Relaxed structures: F-43m NiMnSb(100) on P-6m2 WC(10-10)

1 cell of NiMnSb(100) on 2 of WC(10-10), with [01-1] along [1-213]; the film is strained by −1.0% and −3.4% in the plane and +2.4% along its normal. The learned potential PET-MAD placed the film on the substrate, for up to three pairs of terminations. DFT then relaxed up to 6 Å on each side of the interface, with the rest of the substrate held and the rest of the film rigid, and the same atoms of each slab alone.

The interface (10 C, 4 Mn, 4 Ni, 4 Sb and 10 W atoms), relaxed in r2SCAN+rVV10:
32
Lattice="2.8329 2.9049 0 -2.8329 2.9049 0 0 0 35.84" pbc="T T F"
W -0.002 2.905 6.573
W 2.83 2.905 6.573
C 1.413 1.452 7.299
C 1.413 4.357 7.299
W -0.001 1.452 9.004
W -0.002 4.357 9.004
C -1.421 2.905 9.86
C 1.411 2.905 9.86
W 0 0 11.534
W 0 2.905 11.534
C -1.416 1.453 12.373
C 1.416 1.453 12.373
W -0.001 1.452 14.047
W 0 4.357 14.054
C -1.418 2.904 14.893
C 1.417 2.904 14.896
W 0.001 0.011 16.577
W -0.003 2.893 16.576
C -1.351 4.356 17.312
C 1.35 4.359 17.313
Ni 0 4.357 18.761
Mn -1.416 2.905 20.181
Sb 1.417 2.905 20.25
Ni 0.001 1.453 21.709
Sb -1.415 2.906 23.203
Mn 1.417 2.905 23.193
Ni 0.001 4.358 24.68
Mn -1.416 2.906 26.182
Sb 1.417 2.906 26.182
Ni 0.001 1.453 27.684
Sb -1.416 2.906 29.186
Mn 1.417 2.906 29.186

The strained slab of F-43m NiMnSb(100) alone (4 Mn, 4 Ni and 4 Sb atoms), relaxed in r2SCAN+rVV10:
12
Lattice="2.8329 2.9049 0 -2.8329 2.9049 0 0 0 24" pbc="T T F"
Ni 0.004 4.378 6.865
Sb 1.42 2.926 8.211
Mn -1.413 2.926 8.286
Ni 0.004 1.473 9.745
Mn 1.42 2.926 11.227
Sb -1.412 2.926 11.271
Ni 0.004 4.378 12.751
Mn -1.412 2.926 14.253
Sb 1.421 2.926 14.253
Ni 0.004 1.473 15.755
Sb -1.412 2.926 17.257
Mn 1.421 2.926 17.257

The interface (10 C, 4 Mn, 4 Ni, 4 Sb and 10 W atoms), relaxed in r2SCAN+rVV10:
32
Lattice="2.8329 2.9049 0 -2.8329 2.9049 0 0 0 38.4" pbc="T T F"
W -0.002 2.905 7.637
W 2.83 2.905 7.637
C 1.413 1.452 8.363
C 1.413 4.357 8.363
W -0.001 1.452 10.068
W -0.002 4.357 10.068
C -1.421 2.905 10.924
C 1.411 2.905 10.924
W 0 0 12.598
W 0 2.905 12.598
C -1.416 1.453 13.437
C 1.416 1.453 13.437
W 0 1.452 15.109
W 0 4.357 15.115
C -1.416 2.905 15.952
C 1.417 2.905 15.953
W 0 0 17.63
W 0.001 2.905 17.63
C -1.348 4.357 18.407
C 1.35 4.358 18.406
Mn 0.005 4.358 20.043
Sb 0.006 1.456 20.353
Ni 1.425 2.906 21.774
Sb 0.009 4.36 23.233
Mn 0.009 1.454 23.35
Ni -1.407 2.907 24.776
Sb 0.01 1.454 26.271
Mn 0.01 4.359 26.271
Ni 1.426 2.907 27.773
Mn 0.01 1.454 29.275
Sb 0.01 4.359 29.275
Ni -1.406 2.907 30.777

The strained slab of F-43m NiMnSb(100) alone (4 Mn, 4 Ni and 4 Sb atoms), relaxed in r2SCAN+rVV10:
12
Lattice="2.8329 2.9049 0 -2.8329 2.9049 0 0 0 24" pbc="T T F"
Sb 0.01 1.457 6.695
Mn 0.01 4.362 6.833
Ni 1.427 2.91 8.275
Mn 0.01 1.457 9.707
Sb 0.01 4.362 9.79
Ni -1.406 2.91 11.257
Sb 0.011 1.457 12.751
Mn 0.011 4.362 12.751
Ni 1.427 2.91 14.253
Mn 0.011 1.457 15.755
Sb 0.011 4.362 15.755
Ni -1.405 2.91 17.257
